Relaxed surfaces of CsRbSn2P2 (P21/m)

Miller indices refer to the conventional cell with roughly a = 8.1 Å, b = 4.0 Å, c = 12.8 Å, beta = 90.5°. A slab's termination, or an adsorbate's site, needn't be the most stable one. Unless it was free, the lattice is the bulk crystal's, which may come from another functional.

A (10-1) slab (4 Cs, 8 P, 4 Rb and 8 Sn atoms), relaxed in r2SCAN:
24
Lattice="3.9897 0 0 0 15.0028 0 0 0 27.8949" pbc="T T F"
Cs 2.992 2.435 8.342
Rb 0.997 9.721 8.852
P 2.992 12.407 8.852
Sn 0.997 5.691 8.987
Sn 0.997 14.033 9.34
P 2.992 7.05 10.068
P 0.997 3.771 10.921
Sn 2.992 11.855 11.448
Sn 2.992 5.149 11.961
P 0.997 13.491 11.983
Rb 2.992 1.244 12.416
Cs 0.997 8.521 12.824
Cs 2.992 13.067 15.071
Rb 0.997 5.341 15.479
Sn 0.997 1.436 15.934
P 2.992 8.097 15.912
Sn 0.997 9.733 16.447
P 2.992 2.814 16.974
P 0.997 14.537 17.827
Sn 2.992 7.554 18.555
Sn 2.992 0.894 18.908
P 0.997 9.18 19.043
Rb 2.992 11.867 19.043
Cs 0.997 4.15 19.553

A (101) slab (4 Cs, 8 P, 4 Rb and 8 Sn atoms), relaxed in r2SCAN:
24
Lattice="3.9897 0 0 0 15.3719 0 0 0 27.6003" pbc="T T F"
Rb 2.992 0.831 8.596
Cs 0.997 8.65 8.571
Sn 0.997 12.944 8.835
P 2.992 5.796 8.903
Sn 0.997 4.247 9.569
P 2.992 11.491 9.792
P 0.997 14.762 10.904
Sn 2.992 6.68 11.414
Sn 2.992 13.289 11.785
P 0.997 5.117 12.124
Cs 2.992 2.124 12.403
Rb 0.997 10.011 12.52
Rb 2.992 5.361 15.08
Cs 0.997 13.248 15.197
P 2.992 10.255 15.476
Sn 0.997 2.083 15.816
Sn 0.997 8.692 16.186
P 2.992 0.61 16.696
P 0.997 3.881 17.809
Sn 2.992 11.125 18.032
P 0.997 9.576 18.697
Sn 2.992 2.428 18.765
Cs 2.992 6.722 19.03
Rb 0.997 14.541 19.004

A (20-1) slab (6 Cs, 12 P, 6 Rb and 12 Sn atoms), relaxed in r2SCAN with the first 15 atoms held:
36
Lattice="3.9897 0 0 0 26.7151 0 0 0 29.0505" pbc="T T F"
Rb 2.992 2.582 12.596
P 2.992 19.805 12.84
Sn 2.992 24.766 12.93
P 0.997 26.496 13.06
P 2.992 10.188 14.17
Sn 0.997 11.919 14.3
P 0.997 16.88 14.39
Rb 0.997 7.388 14.634
Cs 0.997 21.909 15.021
Sn 2.992 18.433 15.14
Sn 0.997 3.765 15.99
Cs 2.992 0.288 16.109
Rb 2.992 14.81 16.496
P 2.992 5.318 16.74
Sn 2.992 10.279 16.83
Sn 0.997 6.084 8.342
Cs 2.992 2.79 8.445
P 2.992 7.58 9.144
P 2.992 24.7 10.27
Sn 0.997 26.4 10.361
P 0.997 4.607 10.67
Rb 0.997 22.137 10.904
Cs 0.997 9.56 11.104
Sn 2.992 6.166 11.389
Sn 0.997 18.262 12.06
Cs 2.992 14.951 12.276
P 0.997 12.013 16.932
P 2.992 22.571 17.936
Sn 0.997 24.26 18.225
P 0.997 2.397 18.318
Rb 0.997 20.128 18.724
Cs 0.997 7.252 18.845
Sn 2.992 3.953 19.071
Rb 2.992 0.163 20.266
Sn 2.992 22.552 20.722
P 0.997 24.242 20.882

A (201) slab (6 Cs, 12 P, 6 Rb and 12 Sn atoms), relaxed in r2SCAN with the first 15 atoms held:
36
Lattice="3.9897 0 0 0 27.1316 0 0 0 28.9626" pbc="T T F"
P 0.997 15.113 12.203
Sn 0.997 20.057 12.31
Cs 0.997 24.735 12.605
Rb 0.997 9.994 12.958
Sn 2.992 13.622 13.092
Sn 0.997 1.262 13.919
Rb 2.992 4.89 14.053
Cs 2.992 17.281 14.406
Sn 2.992 21.959 14.701
P 2.992 26.903 14.808
P 0.997 20.257 14.981
P 2.992 9.512 15.871
P 0.997 2.866 16.044
Sn 0.997 7.81 16.151
Cs 0.997 12.488 16.445
P 2.992 7.093 8.347
Sn 0.997 5.416 8.509
Cs 0.997 9.9 8.699
Sn 0.997 13.584 10.004
Cs 2.992 2.847 10.416
Rb 2.992 16.951 10.355
P 2.992 12.083 10.9
Sn 2.992 7.182 10.996
P 0.997 5.475 11.281
P 2.992 21.766 12.075
Rb 0.997 25.096 16.695
Sn 2.992 1.382 16.98
Sn 0.997 16.187 17.73
Rb 2.992 19.416 17.866
Cs 2.992 5.214 18.274
P 2.992 14.657 18.483
Sn 2.992 9.675 18.578
P 0.997 7.995 18.803
P 0.997 17.707 19.905
Rb 0.997 12.931 20.473
Sn 2.992 16.223 20.763
